Relaxed crystal structures

BaV13O18 (P1), relaxed in r2SCAN+U:
{"group": "P1", "cell": {"a": 7.206, "b": 7.786, "c": 7.819, "alpha": 110.62, "beta": 108, "gamma": 107.72}, "sites": [["Ba", "1a", 0, 0, 0], ["V", "1a", 0.0746, 0.5135, 0.1892], ["V", "1a", 0.1265, 0.1902, 0.678], ["V", "1a", 0.2408, 0.5767, 0.6336], ["V", "1a", 0.3344, 0.9506, 0.5731], ["V", "1a", 0.4005, 0.631, 0.0529], ["V", "1a", 0.4381, 0.3217, 0.5113], ["V", "1a", 0.4989, 0.0068, 0.9941], ["V", "1a", 0.5611, 0.6787, 0.4844], ["V", "1a", 0.6002, 0.3536, 0.9406], ["V", "1a", 0.6676, 0.0577, 0.4292], ["V", "1a", 0.767, 0.4247, 0.3628], ["V", "1a", 0.8735, 0.802, 0.3085], ["V", "1a", 0.9229, 0.4865, 0.8047], ["O", "1a", 0.051, 0.6692, 0.4514], ["O", "1a", 0.1141, 0.3775, 0.9379], ["O", "1a", 0.1628, 0.0626, 0.4215], ["O", "1a", 0.226, 0.7314, 0.8949], ["O", "1a", 0.2608, 0.4354, 0.375], ["O", "1a", 0.3097, 0.0968, 0.835], ["O", "1a", 0.3834, 0.7845, 0.3258], ["O", "1a", 0.4087, 0.4562, 0.7836], ["O", "1a", 0.4994, 0.8294, 0.7223], ["O", "1a", 0.503, 0.1729, 0.2738], ["O", "1a", 0.5882, 0.5374, 0.2093], ["O", "1a", 0.6197, 0.2158, 0.6671], ["O", "1a", 0.6652, 0.8996, 0.1633], ["O", "1a", 0.7423, 0.5656, 0.6186], ["O", "1a", 0.7855, 0.2624, 0.1064], ["O", "1a", 0.827, 0.9378, 0.566], ["O", "1a", 0.8821, 0.6208, 0.0478], ["O", "1a", 0.9563, 0.3324, 0.5471]]}
